Relaxed structures from a DFT study of SiCl2F adsorbed on Si-terminated PtSi(011) (axes b < a < c)

They can include metastable forms and reference structures, such as a clean host or a free molecule. Learned potentials proposed many of the starting structures, and made any amorphous part.

A slab (Cl2FPt48Si49), relaxed in rev-vdW-DF2 with the first 48 atoms held:
100
Lattice="13.2958 0 0 -5.9615 11.8844 0 0 0 25" pbc="T T F"
Si 6.135 1.099 6
Si 12.101 1.52 6
Si 1.321 4.07 6
Si 7.286 4.491 6
Si -3.494 7.041 6
Si 2.472 7.462 6
Si 4.988 10.012 6
Si -2.342 10.433 6
Pt 3.877 0.831 6.859
Pt 8.06 2.352 6.859
Pt -0.938 3.802 6.859
Pt 3.245 5.323 6.859
Pt 7.544 6.773 6.859
Pt -1.569 8.294 6.859
Pt 2.729 9.744 6.859
Pt 6.912 11.265 6.859
Pt 10.164 0.376 7.21
Pt 1.167 1.826 7.21
Pt 5.35 3.347 7.21
Pt 9.648 4.797 7.21
Pt 0.535 6.318 7.21
Pt 4.834 7.768 7.21
Pt -4.279 9.289 7.21
Pt 0.019 10.739 7.21
Si 7.906 0.108 8.069
Si 10.422 2.658 8.069
Si 3.091 3.079 8.069
Si 5.607 5.629 8.069
Si -1.723 6.051 8.069
Si 0.793 8.601 8.069
Si 6.758 9.022 8.069
Si -4.021 11.572 8.069
Si 4.608 0.151 9.099
Si 7.124 2.701 9.099
Si -0.206 3.122 9.099
Si 2.31 5.672 9.099
Si 8.275 6.093 9.099
Si -2.505 8.643 9.099
Si 3.461 9.065 9.099
Si 5.977 11.615 9.099
Pt 0.567 0.984 9.958
Pt 4.866 2.433 9.958
Pt 9.049 3.955 9.958
Pt 0.051 5.405 9.958
Pt 4.234 6.926 9.958
Pt 8.533 8.376 9.958
Pt -0.58 9.897 9.958
Pt 3.719 11.347 9.958
Pt 6.955 0.47 10.258
Pt 11.178 1.969 10.265
Pt 2.127 3.448 10.266
Pt 6.362 4.942 10.27
Pt -2.673 6.414 10.268
Pt 1.547 7.91 10.264
Pt 5.806 9.385 10.264
Pt -3.268 10.883 10.266
Si 2.839 1.302 11.099
Si 8.947 1.638 11.12
Si -1.966 4.269 11.12
Si 4.12 4.624 11.109
Si 6.514 7.245 11.125
Si -0.682 7.579 11.119
Si 1.699 10.213 11.119
Si 7.794 10.553 11.123
Si -0.42 1.217 12.294
Si 5.548 1.635 12.289
Si 8.056 4.195 12.284
Si 0.738 4.603 12.282
Si 3.243 7.174 12.287
Si 9.206 7.58 12.292
Si -1.57 10.124 12.281
Si 4.394 10.559 12.291
Pt 10.547 0.985 13.047
Pt 5.723 3.949 13.035
Pt 10.04 5.393 13.048
Pt 0.917 6.913 13.041
Pt -3.895 9.886 13.036
Pt 0.401 11.337 13.047
Pt 1.555 2.415 13.092
Pt 5.221 8.375 13.053
Pt 3.577 0.418 13.174
Pt 7.847 1.901 13.203
Pt -1.215 3.397 13.197
Pt 3.032 4.891 13.211
Pt 7.25 6.362 13.201
Pt -1.783 7.835 13.201
Pt 2.432 9.339 13.198
Pt 6.697 10.809 13.209
Si 3.821 2.728 14.085
Si 1.305 0.16 14.153
Si 9.794 3.143 14.157
Si -0.983 5.685 14.167
Si 4.969 6.113 14.15
Si 7.493 8.656 14.176
Si 0.156 9.075 14.163
Si 2.678 11.627 14.162
Si 4.271 2.484 16.368
Cl 5.891 1.282 16.754
F 4.592 3.914 17.017
Cl 2.633 1.728 17.355

A slab (Cl2FPt48Si49), relaxed in rev-vdW-DF2 with the first 48 atoms held:
100
Lattice="13.2958 0 0 -5.9615 11.8844 0 0 0 25" pbc="T T F"
Si 6.135 1.099 6
Si 12.101 1.52 6
Si 1.321 4.07 6
Si 7.286 4.491 6
Si -3.494 7.041 6
Si 2.472 7.462 6
Si 4.988 10.012 6
Si -2.342 10.433 6
Pt 3.877 0.831 6.859
Pt 8.06 2.352 6.859
Pt -0.938 3.802 6.859
Pt 3.245 5.323 6.859
Pt 7.544 6.773 6.859
Pt -1.569 8.294 6.859
Pt 2.729 9.744 6.859
Pt 6.912 11.265 6.859
Pt 10.164 0.376 7.21
Pt 1.167 1.826 7.21
Pt 5.35 3.347 7.21
Pt 9.648 4.797 7.21
Pt 0.535 6.318 7.21
Pt 4.834 7.768 7.21
Pt -4.279 9.289 7.21
Pt 0.019 10.739 7.21
Si 7.906 0.108 8.069
Si 10.422 2.658 8.069
Si 3.091 3.079 8.069
Si 5.607 5.629 8.069
Si -1.723 6.051 8.069
Si 0.793 8.601 8.069
Si 6.758 9.022 8.069
Si -4.021 11.572 8.069
Si 4.608 0.151 9.099
Si 7.124 2.701 9.099
Si -0.206 3.122 9.099
Si 2.31 5.672 9.099
Si 8.275 6.093 9.099
Si -2.505 8.643 9.099
Si 3.461 9.065 9.099
Si 5.977 11.615 9.099
Pt 0.567 0.984 9.958
Pt 4.866 2.433 9.958
Pt 9.049 3.955 9.958
Pt 0.051 5.405 9.958
Pt 4.234 6.926 9.958
Pt 8.533 8.376 9.958
Pt -0.58 9.897 9.958
Pt 3.719 11.347 9.958
Pt 6.953 0.475 10.27
Pt 11.174 1.97 10.264
Pt 2.136 3.447 10.265
Pt 6.358 4.943 10.268
Pt -2.677 6.415 10.266
Pt 1.555 7.903 10.266
Pt 5.803 9.387 10.264
Pt -3.272 10.885 10.258
Si 2.841 1.304 11.12
Si 8.943 1.644 11.125
Si -1.97 4.271 11.123
Si 4.124 4.613 11.12
Si 6.507 7.245 11.119
Si -0.683 7.577 11.099
Si 1.712 10.213 11.109
Si 7.793 10.555 11.119
Si -0.439 1.234 12.291
Si 5.526 1.653 12.284
Si 8.035 4.199 12.292
Si 0.702 4.627 12.294
Si 3.21 7.18 12.282
Si 9.18 7.593 12.281
Si -1.599 10.149 12.289
Si 4.386 10.572 12.287
Pt 1.54 2.442 13.047
Pt 5.706 3.964 13.048
Pt 10.01 5.407 13.036
Pt 5.195 8.376 13.042
Pt -3.916 9.899 13.047
Pt 0.39 11.342 13.034
Pt 10.533 0.994 13.053
Pt 0.888 6.929 13.092
Pt 3.569 0.438 13.203
Pt 7.824 1.905 13.201
Pt -1.249 3.405 13.209
Pt 3.008 4.894 13.197
Pt 7.229 6.376 13.201
Pt -1.804 7.841 13.174
Pt 2.439 9.36 13.211
Pt 6.684 10.818 13.198
Si 0.152 9.095 14.085
Si 1.285 0.179 14.162
Si 3.806 2.735 14.157
Si 9.766 3.15 14.176
Si -1.016 5.695 14.153
Si 4.949 6.127 14.167
Si 7.469 8.665 14.164
Si 2.662 11.639 14.15
Si -0.269 9.384 16.367
Cl -2.093 10.245 16.755
F 0.842 10.343 17.012
Cl -0.159 7.585 17.356

A slab (Cl2FPt48Si49), relaxed in rev-vdW-DF2 with the first 48 atoms held:
100
Lattice="13.2958 0 0 -5.9615 11.8844 0 0 0 25" pbc="T T F"
Si 6.135 1.099 6
Si 12.101 1.52 6
Si 1.321 4.07 6
Si 7.286 4.491 6
Si -3.494 7.041 6
Si 2.472 7.462 6
Si 4.988 10.012 6
Si -2.342 10.433 6
Pt 3.877 0.831 6.859
Pt 8.06 2.352 6.859
Pt -0.938 3.802 6.859
Pt 3.245 5.323 6.859
Pt 7.544 6.773 6.859
Pt -1.569 8.294 6.859
Pt 2.729 9.744 6.859
Pt 6.912 11.265 6.859
Pt 10.164 0.376 7.21
Pt 1.167 1.826 7.21
Pt 5.35 3.347 7.21
Pt 9.648 4.797 7.21
Pt 0.535 6.318 7.21
Pt 4.834 7.768 7.21
Pt -4.279 9.289 7.21
Pt 0.019 10.739 7.21
Si 7.906 0.108 8.069
Si 10.422 2.658 8.069
Si 3.091 3.079 8.069
Si 5.607 5.629 8.069
Si -1.723 6.051 8.069
Si 0.793 8.601 8.069
Si 6.758 9.022 8.069
Si -4.021 11.572 8.069
Si 4.608 0.151 9.099
Si 7.124 2.701 9.099
Si -0.206 3.122 9.099
Si 2.31 5.672 9.099
Si 8.275 6.093 9.099
Si -2.505 8.643 9.099
Si 3.461 9.065 9.099
Si 5.977 11.615 9.099
Pt 0.567 0.984 9.958
Pt 4.866 2.433 9.958
Pt 9.049 3.955 9.958
Pt 0.051 5.405 9.958
Pt 4.234 6.926 9.958
Pt 8.533 8.376 9.958
Pt -0.58 9.897 9.958
Pt 3.719 11.347 9.958
Pt 6.955 0.472 10.268
Pt 11.176 1.968 10.264
Pt 2.139 3.443 10.264
Pt 6.36 4.94 10.266
Pt -2.673 6.413 10.258
Pt 1.55 7.911 10.265
Pt 5.794 9.39 10.267
Pt -3.267 10.884 10.271
Si 2.848 1.303 11.125
Si 8.947 1.637 11.119
Si -1.968 4.271 11.119
Si 4.128 4.611 11.123
Si 6.504 7.244 11.1
Si -0.682 7.581 11.12
Si 1.701 10.211 11.12
Si 7.787 10.566 11.108
Si -0.425 1.233 12.286
Si 5.539 1.636 12.292
Si 8.059 4.182 12.28
Si 0.727 4.618 12.291
Si 3.25 7.159 12.295
Si 9.215 7.577 12.289
Si -1.573 10.137 12.284
Si 4.406 10.545 12.282
Pt 10.546 0.972 13.042
Pt 5.732 3.943 13.036
Pt 10.03 5.394 13.046
Pt 0.92 6.928 13.046
Pt -3.907 9.89 13.039
Pt 0.412 11.334 13.048
Pt 1.554 2.434 13.052
Pt 5.223 8.358 13.097
Pt 3.583 0.419 13.2
Pt 7.846 1.893 13.201
Pt -1.235 3.397 13.198
Pt 3.031 4.868 13.209
Pt 7.244 6.359 13.173
Pt -1.781 7.843 13.202
Pt 2.454 9.34 13.197
Pt 6.699 10.834 13.209
Si 1.302 0.172 14.145
Si 7.491 8.672 14.088
Si 3.825 2.714 14.177
Si 9.784 3.133 14.163
Si -0.989 5.685 14.162
Si 4.973 6.101 14.156
Si 0.165 9.085 14.157
Si 2.684 11.628 14.167
Si 7.915 8.359 16.368
Cl 9.564 7.188 16.733
F 6.665 7.623 17.051
Cl 8.159 10.155 17.337

A slab (Cl2FPt48Si49), relaxed in rev-vdW-DF2 with the first 48 atoms held:
100
Lattice="13.2958 0 0 -5.9615 11.8844 0 0 0 25" pbc="T T F"
Si 6.135 1.099 6
Si 12.101 1.52 6
Si 1.321 4.07 6
Si 7.286 4.491 6
Si -3.494 7.041 6
Si 2.472 7.462 6
Si 4.988 10.012 6
Si -2.342 10.433 6
Pt 3.877 0.831 6.859
Pt 8.06 2.352 6.859
Pt -0.938 3.802 6.859
Pt 3.245 5.323 6.859
Pt 7.544 6.773 6.859
Pt -1.569 8.294 6.859
Pt 2.729 9.744 6.859
Pt 6.912 11.265 6.859
Pt 10.164 0.376 7.21
Pt 1.167 1.826 7.21
Pt 5.35 3.347 7.21
Pt 9.648 4.797 7.21
Pt 0.535 6.318 7.21
Pt 4.834 7.768 7.21
Pt -4.279 9.289 7.21
Pt 0.019 10.739 7.21
Si 7.906 0.108 8.069
Si 10.422 2.658 8.069
Si 3.091 3.079 8.069
Si 5.607 5.629 8.069
Si -1.723 6.051 8.069
Si 0.793 8.601 8.069
Si 6.758 9.022 8.069
Si -4.021 11.572 8.069
Si 4.608 0.151 9.099
Si 7.124 2.701 9.099
Si -0.206 3.122 9.099
Si 2.31 5.672 9.099
Si 8.275 6.093 9.099
Si -2.505 8.643 9.099
Si 3.461 9.065 9.099
Si 5.977 11.615 9.099
Pt 0.567 0.984 9.958
Pt 4.866 2.433 9.958
Pt 9.049 3.955 9.958
Pt 0.051 5.405 9.958
Pt 4.234 6.926 9.958
Pt 8.533 8.376 9.958
Pt -0.58 9.897 9.958
Pt 3.719 11.347 9.958
Pt 6.95 0.473 10.265
Pt 11.171 1.971 10.258
Pt 2.139 3.446 10.272
Pt 6.359 4.941 10.264
Pt -2.679 6.418 10.265
Pt 1.544 7.914 10.268
Pt 5.805 9.386 10.266
Pt -3.259 10.874 10.267
Si 2.86 1.299 11.107
Si 8.941 1.642 11.119
Si -1.974 4.275 11.12
Si 4.129 4.615 11.125
Si 6.512 7.242 11.123
Si -0.69 7.584 11.12
Si 1.693 10.217 11.119
Si 7.8 10.548 11.1
Si -0.452 1.235 12.289
Si 5.534 1.658 12.286
Si 8.043 4.206 12.291
Si 0.711 4.624 12.284
Si 3.22 7.17 12.292
Si 9.183 7.6 12.295
Si -1.605 10.152 12.281
Si 4.365 10.564 12.28
Pt 10.527 0.985 13.047
Pt 1.537 2.428 13.039
Pt 10.021 5.414 13.047
Pt 0.891 6.936 13.048
Pt 5.195 8.377 13.036
Pt 0.381 11.348 13.042
Pt 5.72 3.966 13.052
Pt -3.926 9.901 13.097
Pt 3.587 0.446 13.209
Pt 7.831 1.905 13.198
Pt -1.246 3.41 13.203
Pt 3.008 4.876 13.2
Pt 7.233 6.378 13.209
Pt -1.807 7.867 13.197
Pt 2.415 9.347 13.201
Pt 6.676 10.811 13.173
Si 1.3 0.185 14.087
Si 3.811 2.726 14.145
Si 9.766 3.151 14.162
Si -1.008 5.707 14.158
Si 4.951 6.121 14.176
Si 7.465 8.666 14.156
Si 0.135 9.098 14.167
Si 2.654 11.636 14.164
Si 0.832 0.421 16.368
Cl 12.354 1.39 16.736
F -5.243 10.857 17.046
Cl 2.34 1.422 17.341

A slab (Cl2FPt48Si49), relaxed in rev-vdW-DF2 with the first 48 atoms held:
100
Lattice="13.2958 0 0 -5.9615 11.8844 0 0 0 25" pbc="T T F"
Si 6.135 1.099 6
Si 12.101 1.52 6
Si 1.321 4.07 6
Si 7.286 4.491 6
Si -3.494 7.041 6
Si 2.472 7.462 6
Si 4.988 10.012 6
Si -2.342 10.433 6
Pt 3.877 0.831 6.859
Pt 8.06 2.352 6.859
Pt -0.938 3.802 6.859
Pt 3.245 5.323 6.859
Pt 7.544 6.773 6.859
Pt -1.569 8.294 6.859
Pt 2.729 9.744 6.859
Pt 6.912 11.265 6.859
Pt 10.164 0.376 7.21
Pt 1.167 1.826 7.21
Pt 5.35 3.347 7.21
Pt 9.648 4.797 7.21
Pt 0.535 6.318 7.21
Pt 4.834 7.768 7.21
Pt -4.279 9.289 7.21
Pt 0.019 10.739 7.21
Si 7.906 0.108 8.069
Si 10.422 2.658 8.069
Si 3.091 3.079 8.069
Si 5.607 5.629 8.069
Si -1.723 6.051 8.069
Si 0.793 8.601 8.069
Si 6.758 9.022 8.069
Si -4.021 11.572 8.069
Si 4.608 0.151 9.099
Si 7.124 2.701 9.099
Si -0.206 3.122 9.099
Si 2.31 5.672 9.099
Si 8.275 6.093 9.099
Si -2.505 8.643 9.099
Si 3.461 9.065 9.099
Si 5.977 11.615 9.099
Pt 0.567 0.984 9.958
Pt 4.866 2.433 9.958
Pt 9.049 3.955 9.958
Pt 0.051 5.405 9.958
Pt 4.234 6.926 9.958
Pt 8.533 8.376 9.958
Pt -0.58 9.897 9.958
Pt 3.719 11.347 9.958
Pt 6.953 0.475 10.27
Pt 11.174 1.97 10.264
Pt 2.136 3.447 10.265
Pt 6.358 4.943 10.268
Pt -2.677 6.415 10.266
Pt 1.555 7.903 10.266
Pt 5.803 9.387 10.264
Pt -3.272 10.885 10.258
Si 2.841 1.304 11.12
Si 8.943 1.644 11.125
Si -1.97 4.271 11.123
Si 4.124 4.613 11.12
Si 6.507 7.245 11.119
Si -0.683 7.577 11.098
Si 1.712 10.213 11.109
Si 7.793 10.555 11.119
Si -0.44 1.234 12.291
Si 5.526 1.653 12.284
Si 8.035 4.199 12.292
Si 0.702 4.627 12.294
Si 3.21 7.18 12.281
Si 9.18 7.593 12.281
Si -1.599 10.148 12.289
Si 4.385 10.572 12.287
Pt 1.54 2.442 13.047
Pt 5.706 3.964 13.048
Pt 10.01 5.407 13.036
Pt 5.195 8.376 13.042
Pt -3.916 9.898 13.047
Pt 0.39 11.342 13.035
Pt 10.533 0.994 13.053
Pt 0.888 6.929 13.091
Pt 3.569 0.438 13.203
Pt 7.824 1.905 13.201
Pt -1.249 3.405 13.209
Pt 3.008 4.894 13.197
Pt 7.229 6.376 13.201
Pt -1.804 7.84 13.174
Pt 2.439 9.36 13.211
Pt 6.684 10.818 13.198
Si 0.152 9.095 14.085
Si 1.285 0.179 14.162
Si 3.806 2.735 14.157
Si 9.766 3.15 14.176
Si -1.016 5.694 14.153
Si 4.949 6.126 14.167
Si 7.469 8.665 14.163
Si 2.662 11.639 14.15
Si -0.268 9.38 16.367
Cl -2.09 10.245 16.756
F 0.845 10.337 17.014
Cl -0.163 7.581 17.355
